Hexagonal ScAl2P2As from first principles

This crystal was derived from ScIn2P2As (P-6m2; itself a randomly generated crystal) by replacing In by Al.

How was it computed?
PBE+D3(BJ): plane-wave DFT (VASP), gave the structure

Computing times, on virtual CPUs of a shared server
Method | k-points | One run
PBE+D3(BJ) (VASP) | 10×10×4 | 99 s on 1 CPU
One run is the wall time to compute the 6-atom cell from scratch, at fixed geometry with those k-points, plus any analysis of its bands, orbitals and charges, which differs between methods.

A machine-learned potential finds that this structure, once disturbed, distorts and gains at least 331 meV per atom. The formation energy's elemental references include orthorhombic P.

Where are the atoms?
The crystal is hexagonal (P-6m2). Its primitive cell in POSCAR format:
ScAl2P2As
1.0
4.1895 0 0
-2.0948 3.6282 0
0 0 9.5598
P Sc As Al
2 1 1 2
Direct
0 0 0.7977
0 0 0.2023
0 0 0.5
0.3333 0.6667 0.5
0.3333 0.6667 0.7655
0.3333 0.6667 0.2345

Sc has 3 As at 2.42 and 2 P at 2.85 Å; Al has 1 As at 2.54 and 3 P at 2.44 Å.

What does the calculation predict?
Band gap (eV): PBE+D3(BJ) gives 0.24
Formation energy (eV/atom): PBE+D3(BJ) gives −0.326
Volume per atom (Å³): PBE+D3(BJ) gives 24.22